Relaxed structures from a DFT study of interstitial H in amorphous In-Ga-Zn oxide (In:Ga:Zn = 2:1:1)

They can include metastable forms and reference structures, such as a clean host or a free molecule. Learned potentials proposed many of the starting structures, and made any amorphous part.

A periodic cell (Ga18HIn36O99Zn18, charge +1), relaxed in r2SCAN:
172
Lattice="13.0108 0 0 0 13.0108 0 0 0 13.0108" pbc="T T T"
In 12.236 0.596 0.158
O 7.342 3.375 0.162
O 5.799 10.416 0.18
Zn 8.041 5.178 0.268
Zn 5.199 6.342 0.272
O 8.91 6.943 0.28
O 11.664 6.859 0.416
Zn 4.303 3.206 0.673
Zn 10.502 11.085 0.674
O 12.821 4.088 0.757
In 1.329 10.7 0.756
O 5.355 1.361 0.888
Ga 7.17 1.699 0.919
Ga 0.196 5.867 1.123
O 6.378 7.637 1.1
O 3.227 9.738 1.248
O 4.502 4.967 1.346
Zn 2.375 7.832 1.264
Zn 11.066 3.403 1.481
O 9.62 4.745 1.454
O 0.56 8.806 1.475
Zn 1.027 2.73 1.587
O 2.924 2.412 1.844
O 12.319 11.19 1.824
In 3.501 0.402 1.909
O 12.876 1.09 2.031
In 10.255 6.788 2.081
Zn 5.969 10.658 2.066
O 1.709 6.247 2.177
O 8.229 1.733 2.414
O 9.702 11.792 2.364
O 1.919 11.881 2.502
O 10.381 8.873 2.582
Zn 12.248 9.411 2.759
Ga 0.126 12.494 2.83
In 8.592 3.757 2.949
O 12.118 5.989 2.885
O 4.775 12.038 2.917
Zn 9.382 0.45 3.12
Ga 4.97 4.931 3.097
In 6.982 7.759 3.053
O 7.587 9.91 3.062
O 6.514 3.928 3.16
Ga 9.393 10.246 3.325
O 10.633 3.084 3.441
O 5.2 9.321 3.382
In 3.285 10.335 3.358
O 0.93 3.402 3.459
O 8.571 6.423 3.468
O 5.375 6.603 3.824
In 0.868 6.992 3.894
O 2.651 8.295 3.922
Ga 2.509 2.796 4.12
O 3.001 0.964 4.184
In 12.228 4.281 4.215
O 3.879 4.075 4.314
O 12.9 8.732 4.506
O 12.946 12.367 4.612
Ga 4.163 7.697 4.713
Ga 6.356 9.893 4.773
Zn 6.523 3.127 4.873
In 4.757 12.928 4.975
O 9.647 0.588 5.126
O 8.514 3.894 5.115
O 9.866 10.61 5.111
Ga 8.805 5.837 5.215
Zn 1.785 12.724 5.225
O 6.394 1.274 5.334
O 3.254 11.304 5.31
O 7.545 8.597 5.376
O 10.58 5.83 5.546
O 6.39 11.557 5.462
O 0.313 5.672 5.564
In 10.077 2.603 5.771
In 11.315 12.02 5.798
O 4.998 8.999 5.856
O 12.017 3.117 6.017
In 7.853 12.897 6.041
O 2.22 2.995 6.073
Ga 0.419 9.091 6.201
O 4.084 6.563 6.291
In 3.753 4.455 6.449
O 7.594 6.16 6.517
O 5.814 3.785 6.564
Ga 11.862 6.33 6.706
In 8.873 9.502 6.719
O 2.141 8.948 6.841
O 12.471 10.515 6.949
O 1.222 0.098 7.007
O 4.232 0.462 7.022
In 6.036 7.485 7.017
In 0.587 3.986 7.12
In 3.839 10.231 7.136
O 12.799 7.754 7.37
O 8.724 11.506 7.484
O 11.257 0.133 7.606
In 5.541 1.939 7.592
O 9.151 2.925 7.748
In 2.543 1.458 7.782
In 7.453 4.545 7.817
O 10.114 8.27 7.807
O 7.208 0.68 7.942
O 2.25 5.274 7.919
In 2.791 7.306 7.994
O 12.007 5.147 8.192
O 7.376 8.62 8.236
In 0.716 11.621 8.287
O 3.862 3.076 8.38
O 4.624 8.406 8.464
O 5.404 10.972 8.595
Ga 10.031 12.252 8.627
O 1.014 2.596 8.691
H 5.112 5.24 8.661
O 5.874 5.835 8.707
In 11.812 8.96 8.813
O 2.697 10.933 8.824
Zn 12.432 1.37 8.853
Zn 8.778 7.362 8.94
Zn 7.085 12.05 8.981
Ga 8.24 1.866 9.053
O 6.635 2.983 9.136
O 8.818 5.469 9.115
In 10.313 4.042 9.33
Ga 6.125 9.373 9.436
O 10.748 10.812 9.519
In 2.652 4.08 9.741
O 0.316 10.106 9.705
O 9.062 0.303 9.771
Ga 4.178 11.763 9.849
Zn 12.735 5.926 9.912
O 2.101 7.825 9.922
O 0.157 12.875 9.877
O 3.285 0.443 9.978
O 11.365 2.385 10.085
O 7.585 10.651 10.246
Ga 2.09 9.664 10.29
Zn 5.464 6.628 10.507
O 11.945 7.611 10.489
O 8.66 2.863 10.634
O 3.738 5.671 10.629
O 0.963 4.693 10.711
O 5.732 12.612 10.737
O 8.992 8.029 10.806
O 11.15 4.979 11.032
O 6.003 8.418 11.027
In 9.546 10.031 11.002
O 3.771 10.341 11.047
Zn 12.228 11.363 11.047
In 6.626 3.641 11.194
In 1.678 0.34 11.321
Ga 2.551 6.808 11.449
In 9.625 1.274 11.642
O 4.617 3.014 11.666
In 12.509 3.44 11.666
In 10.343 6.713 11.74
In 4.65 0.967 11.84
O 6.555 5.646 11.869
O 1.516 9.488 12.04
In 7.093 11.664 12.103
O 11.315 9.892 12.225
O 10.713 12.524 12.194
O 0.747 1.895 12.304
In 12.806 8.388 12.417
O 0.48 12.056 12.444
In 7.509 8.378 12.547
O 1.161 6.7 12.615
O 7.852 0.517 12.654
O 3.793 7.659 12.665
Ga 4.245 9.523 12.651
O 8.559 10.268 12.841
O 10.942 2.272 12.934
O 3.153 12.963 12.855

A periodic cell (Ga18HIn36O99Zn18, charge +1), relaxed in HSE06:
172
Lattice="13.0108 0 0 0 13.0108 0 0 0 13.0108" pbc="T T T"
In 12.236 0.617 0.133
O 7.37 3.333 0.169
O 5.771 10.444 0.202
Zn 8.043 5.153 0.275
Zn 5.192 6.338 0.278
O 8.923 6.914 0.262
O 11.663 6.87 0.418
Zn 4.331 3.18 0.699
O 12.817 4.094 0.733
Zn 10.515 11.093 0.683
In 1.319 10.707 0.764
O 5.358 1.328 0.921
Ga 7.168 1.665 0.93
Ga 0.184 5.87 1.113
O 6.393 7.635 1.076
Zn 2.349 7.84 1.245
O 3.209 9.741 1.259
Zn 11.054 3.417 1.449
O 4.533 4.948 1.357
O 9.598 4.747 1.49
O 0.548 8.818 1.459
Zn 1.022 2.73 1.578
O 12.319 11.189 1.833
In 3.498 0.391 1.938
O 2.928 2.405 1.888
O 12.884 1.079 2
In 10.244 6.787 2.087
Zn 5.971 10.669 2.086
O 1.683 6.261 2.172
O 8.228 1.701 2.42
O 9.693 11.767 2.38
O 1.911 11.869 2.522
O 10.383 8.86 2.598
Zn 12.247 9.408 2.762
Ga 0.12 12.499 2.822
O 12.105 5.983 2.876
O 4.761 12.033 2.943
In 8.604 3.705 2.954
In 6.964 7.774 3.025
Ga 5.003 4.933 3.103
O 7.59 9.895 3.089
Zn 9.371 0.42 3.151
O 6.542 3.935 3.185
Ga 9.398 10.228 3.348
O 10.649 3.069 3.417
O 0.935 3.406 3.445
O 5.207 9.326 3.393
In 3.29 10.328 3.369
O 8.558 6.482 3.465
O 5.375 6.619 3.802
In 0.86 6.995 3.886
O 2.657 8.293 3.929
Ga 2.535 2.802 4.057
O 3.009 0.964 4.201
In 12.23 4.27 4.181
O 3.898 4.078 4.302
O 12.931 8.737 4.506
O 12.925 12.4 4.601
Ga 4.169 7.697 4.714
Ga 6.36 9.894 4.79
Zn 6.535 3.114 4.891
In 4.76 12.928 4.991
O 8.539 3.898 5.099
O 9.892 10.607 5.128
O 9.624 0.599 5.151
Ga 8.784 5.852 5.194
Zn 1.781 12.694 5.207
O 6.399 1.258 5.325
O 3.265 11.294 5.323
O 7.548 8.628 5.43
O 0.288 5.682 5.537
O 10.546 5.898 5.541
O 6.395 11.564 5.461
In 10.072 2.604 5.772
In 11.334 12.009 5.811
O 4.995 8.998 5.857
O 2.213 3.044 6.031
O 11.993 3.157 5.993
In 7.836 12.91 6.068
Ga 0.429 9.089 6.207
O 4.106 6.561 6.284
In 3.763 4.468 6.421
O 7.547 6.133 6.481
O 5.805 3.767 6.578
Ga 11.846 6.344 6.683
In 8.876 9.528 6.74
O 2.148 8.928 6.849
O 12.518 10.534 6.947
O 1.24 0.085 6.997
O 4.223 0.514 7.013
In 6.052 7.5 7.01
In 0.571 4.025 7.077
In 3.838 10.212 7.148
O 12.764 7.772 7.356
O 8.719 11.523 7.492
O 11.26 0.114 7.603
In 2.513 1.531 7.644
In 5.525 1.955 7.64
O 9.144 2.926 7.742
In 7.441 4.554 7.817
O 10.11 8.332 7.843
O 2.249 5.299 7.88
O 7.187 0.69 7.964
In 2.822 7.309 7.995
O 12.001 5.164 8.164
O 7.376 8.608 8.247
In 0.745 11.633 8.299
O 3.833 3.089 8.371
O 4.633 8.406 8.449
O 1.007 2.623 8.615
O 5.399 10.962 8.615
Ga 10.032 12.253 8.634
H 5.118 5.237 8.652
O 5.869 5.837 8.702
In 11.823 8.973 8.821
O 2.705 10.919 8.831
Zn 12.449 1.376 8.85
Zn 8.792 7.37 8.945
Zn 7.073 12.057 9.009
Ga 8.246 1.875 9.051
O 6.64 3.002 9.144
O 8.833 5.469 9.066
In 10.314 4.052 9.308
Ga 6.136 9.363 9.441
O 10.748 10.821 9.537
In 2.606 4.112 9.682
O 0.323 10.114 9.699
O 9.074 0.317 9.767
Zn 12.714 5.93 9.892
O 2.122 7.828 9.918
Ga 4.181 11.742 9.876
O 0.177 12.884 9.876
O 11.383 2.425 10.045
O 3.311 0.404 10.062
Ga 2.09 9.658 10.296
O 7.597 10.644 10.25
Zn 5.468 6.594 10.51
O 11.954 7.624 10.492
O 8.653 2.844 10.64
O 3.716 5.654 10.623
O 0.939 4.686 10.681
O 9.018 8.021 10.813
O 5.743 12.585 10.771
O 11.136 4.989 11.015
O 6.028 8.389 11.016
In 9.55 10.021 11.004
Zn 12.233 11.364 11.05
O 3.769 10.321 11.062
In 6.631 3.605 11.217
In 1.682 0.337 11.34
Ga 2.554 6.812 11.445
In 12.496 3.444 11.641
In 9.589 1.258 11.662
O 4.67 2.956 11.711
In 10.365 6.717 11.746
In 4.646 0.921 11.873
O 6.548 5.606 11.876
O 1.501 9.503 12.041
In 7.093 11.626 12.112
O 11.313 9.895 12.223
O 10.71 12.538 12.213
O 0.732 1.901 12.274
In 12.805 8.397 12.417
In 7.531 8.336 12.522
O 0.477 12.064 12.453
O 1.159 6.707 12.606
O 7.849 0.475 12.674
O 3.792 7.661 12.665
Ga 4.236 9.528 12.676
O 8.541 10.226 12.825
O 10.933 2.278 12.901
O 3.132 12.976 12.905

A periodic cell (Ga18HIn36O99Zn18, charge -1), relaxed in r2SCAN:
172
Lattice="13.0108 0 0 0 13.0108 0 0 0 13.0108" pbc="T T T"
In 12.253 0.546 0.186
O 7.334 3.328 0.248
O 5.85 10.44 0.18
Zn 5.204 6.301 0.256
O 8.857 6.823 0.361
Zn 8.034 5.072 0.497
O 11.629 6.852 0.488
Zn 10.446 10.992 0.618
O 12.751 4.061 0.73
In 1.395 10.679 0.709
Zn 4.378 3.186 0.753
O 5.373 1.328 0.966
Ga 7.212 1.613 0.967
Ga 0.163 5.826 1.078
O 6.311 7.703 1.081
O 3.29 9.752 1.237
Zn 10.945 3.396 1.38
O 4.754 4.903 1.455
Zn 2.439 7.861 1.496
O 0.61 8.773 1.482
Zn 0.992 2.734 1.572
O 9.536 4.673 1.74
O 12.391 11.151 1.719
In 3.461 0.428 1.943
O 2.915 2.47 1.908
O 12.987 1.021 2.028
In 10.205 6.79 2.145
Zn 6.042 10.756 2.065
O 1.622 6.208 2.187
O 9.834 11.841 2.338
O 8.224 1.569 2.456
O 10.424 8.933 2.479
O 1.957 11.834 2.482
Zn 12.289 9.414 2.74
Ga 0.164 12.407 2.799
O 11.999 5.86 2.939
O 4.744 12.043 2.897
In 6.942 7.893 3.029
Zn 9.822 0.621 3.072
O 7.652 10.034 3.106
O 10.697 2.548 3.183
Ga 5.138 4.933 3.231
In 8.679 3.475 3.271
In 3.341 10.337 3.325
Ga 9.483 10.31 3.317
O 0.877 3.473 3.436
O 5.292 9.418 3.398
O 8.579 6.718 3.5
O 6.701 4.02 3.555
O 5.375 6.681 3.802
O 2.672 8.274 3.764
In 0.697 6.86 3.898
Ga 2.495 2.852 4.04
In 12.004 4.024 4.14
O 2.846 0.966 4.169
H 5.64 1.377 4.348
O 3.927 4.066 4.333
O 12.912 8.676 4.514
O 13.004 12.085 4.553
Ga 4.129 7.714 4.701
Ga 6.411 9.994 4.843
Zn 6.284 2.766 4.943
O 9.699 4.435 4.939
In 4.676 12.945 4.936
O 10.001 0.352 5.09
O 10.041 10.435 5.107
Ga 8.852 6.095 5.224
Zn 1.763 12.611 5.157
O 8.036 1.997 5.349
O 3.29 11.28 5.304
O 7.535 8.659 5.445
O 6.455 11.753 5.394
O 12.921 5.651 5.564
O 5 9.01 5.836
In 11.397 11.963 5.825
In 8.055 12.972 5.947
In 9.994 2.448 5.992
O 11.966 2.976 5.989
O 2.14 3.136 5.991
O 10.095 7.152 6.107
O 3.971 6.57 6.218
Ga 0.396 9.071 6.219
O 7.365 5.912 6.261
In 3.783 4.463 6.514
O 5.689 3.472 6.638
In 9.122 9.257 6.641
Ga 11.648 6.455 6.751
O 2.125 8.911 6.817
O 1.17 0.03 6.917
O 4.141 0.548 6.93
In 6.004 7.406 6.998
O 12.51 10.507 7.022
In 0.429 4.079 7.061
In 3.826 10.193 7.153
O 12.728 7.786 7.425
O 8.782 11.493 7.414
In 2.349 1.583 7.489
O 11.243 0.185 7.621
O 7.114 0.656 7.861
O 9.084 2.927 7.863
In 7.164 4.569 7.858
O 2.157 5.298 7.888
In 5.335 1.828 7.978
In 2.817 7.286 8.009
O 11.794 5.184 8.153
O 7.305 8.509 8.232
In 0.765 11.656 8.34
O 3.658 3.012 8.423
O 4.543 8.476 8.432
O 0.844 2.618 8.524
O 5.641 5.868 8.507
O 9.949 8.72 8.458
O 5.409 10.962 8.577
Ga 10.026 12.264 8.611
Zn 12.355 1.388 8.828
O 2.727 10.94 8.848
Zn 7.173 11.894 8.752
In 11.916 9.003 8.931
Zn 8.656 7.328 9.026
Ga 8.137 1.826 9.061
O 8.662 5.451 9.06
O 6.542 2.926 9.262
In 10.149 4.029 9.391
Ga 6.082 9.299 9.421
O 10.848 10.992 9.626
O 8.975 0.272 9.744
In 2.582 4.169 9.719
O 0.385 10.153 9.775
Zn 12.61 5.882 9.903
O 2.129 7.821 9.941
Ga 4.236 11.743 9.887
O 0.217 12.961 9.864
O 3.387 0.42 10.062
O 11.272 2.352 10.097
O 7.583 10.569 10.154
Zn 5.451 6.465 10.33
Ga 2.146 9.656 10.32
O 11.927 7.571 10.543
O 0.808 4.591 10.602
O 8.604 2.83 10.668
O 3.654 5.63 10.755
In 9.545 9.884 10.803
O 5.773 12.585 10.762
O 8.9 7.903 10.914
O 5.907 8.345 11.021
O 11.047 4.942 11.066
O 3.8 10.326 11.09
Zn 12.2 11.407 11.085
In 1.718 0.377 11.319
In 6.623 3.627 11.297
Ga 2.537 6.862 11.528
In 9.624 1.222 11.601
In 12.443 3.372 11.641
O 4.65 2.959 11.773
In 10.319 6.682 11.831
In 4.703 0.906 11.915
O 6.505 5.643 11.852
In 7.166 11.61 12.02
O 1.555 9.394 12.056
O 11.294 9.823 12.162
O 10.736 12.513 12.221
O 0.741 1.891 12.334
O 0.532 12.039 12.397
O 1.051 6.591 12.54
In 7.485 8.3 12.518
In 12.805 8.366 12.454
O 7.85 0.487 12.628
Ga 4.336 9.456 12.671
O 8.603 10.198 12.712
O 3.753 7.616 12.788
O 10.934 2.217 12.896
O 3.133 12.99 12.912

A periodic cell (Ga18HIn36O99Zn18, charge -1), relaxed in HSE06:
172
Lattice="13.0108 0 0 0 13.0108 0 0 0 13.0108" pbc="T T T"
In 12.255 0.573 0.157
O 7.346 3.297 0.241
O 5.83 10.451 0.203
Zn 5.203 6.313 0.271
O 8.892 6.831 0.321
Zn 8.011 5.087 0.436
O 11.649 6.854 0.491
Zn 10.488 11.02 0.644
O 12.76 4.064 0.701
In 1.379 10.69 0.724
Zn 4.386 3.176 0.758
O 5.37 1.308 0.97
Ga 7.204 1.595 0.966
Ga 0.181 5.826 1.017
O 6.364 7.68 1.074
Zn 10.933 3.416 1.334
O 3.27 9.791 1.252
O 4.762 4.898 1.456
O 0.605 8.789 1.461
Zn 0.986 2.736 1.58
Zn 2.428 7.901 1.592
O 9.507 4.681 1.687
O 12.395 11.148 1.753
O 2.911 2.467 1.912
In 3.454 0.431 1.958
O 12.976 1.022 1.998
In 10.186 6.783 2.127
Zn 6.053 10.775 2.085
O 1.558 6.228 2.203
O 9.835 11.839 2.357
O 8.19 1.576 2.475
O 10.431 8.912 2.502
O 1.952 11.845 2.497
Zn 12.296 9.399 2.746
Ga 0.163 12.428 2.798
O 4.737 12.058 2.912
O 11.919 5.81 2.966
In 6.938 7.908 3.025
Zn 9.778 0.619 3.101
O 10.673 2.563 3.136
O 7.663 10.03 3.111
In 8.659 3.5 3.201
Ga 5.139 4.942 3.231
Ga 9.489 10.301 3.316
In 3.358 10.364 3.339
O 0.868 3.467 3.443
O 5.309 9.435 3.406
O 8.561 6.72 3.482
O 6.697 4.03 3.565
O 2.714 8.315 3.731
O 5.37 6.696 3.781
In 0.585 6.787 3.9
Ga 2.497 2.856 4.032
In 11.98 3.972 4.119
O 2.846 0.977 4.173
H 5.6 1.396 4.327
O 3.909 4.088 4.32
O 12.947 8.643 4.51
O 12.992 12.163 4.556
Ga 4.138 7.73 4.696
O 9.614 4.396 4.909
Ga 6.417 10.004 4.854
In 4.68 12.962 4.947
Zn 6.293 2.776 4.955
O 9.984 0.357 5.12
O 10.061 10.435 5.103
Ga 8.828 6.077 5.2
Zn 1.769 12.614 5.165
O 3.31 11.29 5.32
O 7.989 1.949 5.414
O 7.543 8.677 5.449
O 6.456 11.763 5.388
O 12.905 5.628 5.574
O 5.009 9.016 5.839
In 11.399 11.967 5.821
In 9.934 2.47 5.975
O 11.906 2.992 5.974
O 2.138 3.159 5.987
O 10.105 7.114 6.047
In 8.046 12.956 5.991
O 3.986 6.581 6.208
Ga 0.412 9.051 6.219
O 7.363 5.933 6.274
In 3.769 4.484 6.484
O 5.666 3.512 6.641
In 9.158 9.225 6.594
Ga 11.637 6.452 6.753
O 2.14 8.894 6.814
O 1.23 0.017 6.942
O 4.159 0.608 6.917
In 0.404 4.064 7.044
In 6.007 7.42 7.007
O 12.547 10.508 6.99
In 3.828 10.183 7.161
O 12.719 7.784 7.417
O 8.775 11.494 7.424
In 2.356 1.608 7.472
O 11.285 0.103 7.642
O 7.092 0.657 7.91
O 9.101 2.917 7.871
In 7.149 4.602 7.872
O 2.182 5.31 7.877
In 5.343 1.872 7.972
In 2.841 7.29 8.005
O 11.795 5.184 8.145
O 7.308 8.507 8.238
In 0.765 11.65 8.335
O 4.549 8.482 8.424
O 9.987 8.666 8.367
O 0.816 2.604 8.467
O 3.642 2.997 8.459
O 5.644 5.892 8.517
O 5.41 10.953 8.602
Ga 10.03 12.232 8.617
Zn 12.355 1.368 8.829
Zn 7.174 11.89 8.777
In 11.908 8.994 8.928
O 2.728 10.924 8.853
O 8.673 5.451 9.045
Zn 8.672 7.342 9.025
Ga 8.145 1.825 9.056
O 6.557 2.961 9.25
In 10.144 4.029 9.389
Ga 6.098 9.292 9.423
O 10.828 10.943 9.635
O 9.009 0.278 9.736
In 2.604 4.215 9.709
O 0.381 10.138 9.753
Zn 12.614 5.877 9.889
O 2.166 7.823 9.943
Ga 4.239 11.724 9.909
O 0.22 12.935 9.871
O 3.381 0.381 10.108
O 11.28 2.374 10.074
O 7.598 10.576 10.183
Zn 5.474 6.453 10.348
Ga 2.146 9.653 10.313
O 11.949 7.577 10.545
O 0.815 4.573 10.57
O 8.595 2.802 10.67
O 3.667 5.633 10.789
O 5.761 12.569 10.806
O 8.953 7.928 10.903
In 9.551 9.912 10.873
O 5.96 8.318 11.006
O 11.05 4.951 11.052
O 3.807 10.304 11.096
Zn 12.212 11.396 11.079
In 1.71 0.358 11.327
In 6.623 3.589 11.303
Ga 2.567 6.892 11.543
In 9.607 1.204 11.607
In 12.447 3.369 11.605
O 4.673 2.925 11.781
In 10.355 6.695 11.82
In 4.679 0.884 11.935
O 6.523 5.6 11.873
O 1.548 9.425 12.049
In 7.149 11.593 12.042
O 11.306 9.828 12.188
O 10.743 12.518 12.224
O 0.728 1.886 12.292
O 0.521 12.044 12.417
O 1.062 6.598 12.512
In 7.507 8.288 12.504
In 12.822 8.375 12.451
O 7.865 0.451 12.655
Ga 4.305 9.489 12.707
O 8.581 10.185 12.738
O 3.761 7.643 12.814
O 10.931 2.222 12.858
O 3.111 13.003 12.938

A periodic cell (Ga18In36O99Zn18), relaxed in r2SCAN:
171
Lattice="13.0108 0 0 0 13.0108 0 0 0 13.0108" pbc="T T T"
In 12.293 0.577 0.16
O 5.866 10.477 0.197
O 7.349 3.359 0.288
Zn 5.213 6.337 0.258
Zn 8.031 5.148 0.437
O 8.887 6.895 0.367
O 11.659 6.871 0.499
Zn 10.491 11.033 0.639
Zn 4.384 3.204 0.735
O 12.802 4.077 0.71
In 1.417 10.704 0.708
O 5.385 1.343 0.955
Ga 7.221 1.628 0.964
Ga 0.193 5.842 1.057
O 6.324 7.729 1.08
O 3.311 9.801 1.24
Zn 11.004 3.437 1.34
O 4.703 4.937 1.427
Zn 2.458 7.877 1.518
O 0.643 8.796 1.484
Zn 1.031 2.754 1.555
O 9.579 4.717 1.636
O 12.421 11.165 1.723
In 3.493 0.443 1.923
O 2.945 2.485 1.921
O 0.016 1.049 2.002
In 10.225 6.817 2.144
Zn 6.076 10.782 2.077
O 1.623 6.219 2.196
O 9.867 11.867 2.362
O 8.208 1.577 2.474
O 10.449 8.95 2.503
O 1.987 11.871 2.505
Zn 12.317 9.425 2.739
Ga 0.175 12.441 2.785
O 4.807 12.114 2.935
O 11.988 5.84 2.957
In 6.956 7.906 3.024
Zn 9.82 0.646 3.081
O 10.703 2.573 3.132
In 8.698 3.525 3.109
O 7.671 10.05 3.124
Ga 5.11 4.969 3.189
In 3.343 10.331 3.321
Ga 9.503 10.331 3.324
O 0.91 3.46 3.434
O 5.304 9.457 3.391
O 6.704 4.058 3.451
O 8.579 6.707 3.485
O 2.693 8.278 3.749
O 5.379 6.699 3.794
In 0.677 6.85 3.902
Ga 2.542 2.872 4.026
In 12.035 3.995 4.123
O 2.978 0.991 4.182
O 3.973 4.072 4.34
O 12.933 8.684 4.511
O 12.995 12.191 4.546
Ga 4.133 7.72 4.711
Ga 6.426 9.997 4.841
O 9.566 4.383 4.894
In 4.65 12.843 4.957
O 9.966 0.408 5.119
Zn 6.555 3.271 5.124
O 10.035 10.474 5.121
Zn 1.774 12.627 5.125
Ga 8.829 6.086 5.214
O 3.26 11.245 5.305
O 7.887 1.948 5.389
O 7.542 8.654 5.447
O 6.452 11.778 5.378
O 12.93 5.65 5.572
O 5.013 9.023 5.831
In 11.396 11.996 5.819
In 9.911 2.486 5.955
O 11.9 3.017 5.985
O 2.142 3.154 5.975
In 8.05 12.962 6.015
O 10.088 7.115 6.091
O 7.333 5.86 6.246
O 3.995 6.583 6.228
Ga 0.412 9.073 6.219
In 3.755 4.487 6.513
In 9.132 9.264 6.637
O 5.665 3.55 6.727
O 4.224 0.653 6.824
Ga 11.651 6.463 6.754
O 2.139 8.893 6.817
O 1.265 0.019 6.909
In 6.018 7.417 7.005
O 12.538 10.528 6.995
In 0.412 4.079 7.062
In 3.83 10.169 7.172
O 12.73 7.796 7.42
O 8.78 11.497 7.441
In 2.369 1.609 7.472
O 11.281 0.155 7.631
O 7.116 0.67 7.924
O 9.072 2.962 7.86
O 2.186 5.297 7.899
In 5.361 1.858 8.013
In 7.182 4.628 7.962
In 2.834 7.288 8.026
O 11.808 5.2 8.163
O 7.325 8.525 8.231
In 0.775 11.666 8.327
O 4.561 8.487 8.439
O 9.983 8.713 8.42
O 0.834 2.611 8.489
O 3.658 2.991 8.451
O 5.667 5.925 8.558
O 5.431 10.972 8.579
Ga 10.047 12.26 8.621
Zn 12.361 1.39 8.82
O 2.743 10.949 8.848
Zn 7.184 11.926 8.827
In 11.93 9.015 8.934
Zn 8.686 7.373 9.049
Ga 8.162 1.85 9.081
O 8.708 5.493 9.102
O 6.561 2.961 9.295
In 10.187 4.052 9.386
Ga 6.109 9.314 9.427
O 10.866 10.986 9.634
O 9.014 0.292 9.749
In 2.636 4.195 9.746
O 0.402 10.165 9.769
Zn 12.64 5.911 9.911
O 2.15 7.835 9.948
Ga 4.26 11.745 9.889
O 0.24 12.969 9.856
O 3.426 0.428 10.039
O 11.289 2.369 10.084
O 7.608 10.575 10.187
Ga 2.161 9.673 10.321
Zn 5.479 6.506 10.375
O 0.84 4.605 10.579
O 11.947 7.595 10.551
O 8.631 2.852 10.681
O 3.693 5.655 10.794
O 5.806 12.597 10.757
O 8.933 7.947 10.927
In 9.58 9.925 10.859
O 5.93 8.374 11.04
O 11.082 4.964 11.069
O 3.819 10.343 11.094
Zn 12.234 11.419 11.082
In 1.749 0.389 11.294
In 6.65 3.632 11.33
Ga 2.562 6.894 11.541
In 9.658 1.24 11.601
In 12.481 3.387 11.615
O 4.664 2.974 11.765
In 10.344 6.703 11.835
In 4.726 0.92 11.898
O 6.552 5.655 11.887
In 7.188 11.638 12.042
O 1.577 9.414 12.057
O 11.328 9.852 12.188
O 10.765 12.531 12.222
O 0.787 1.913 12.305
O 0.564 12.06 12.391
O 1.068 6.606 12.529
In 7.512 8.353 12.535
In 12.829 8.387 12.459
O 7.873 0.519 12.626
Ga 4.356 9.488 12.679
O 3.764 7.653 12.809
O 8.627 10.241 12.755
O 10.977 2.239 12.874
O 3.161 13.002 12.898
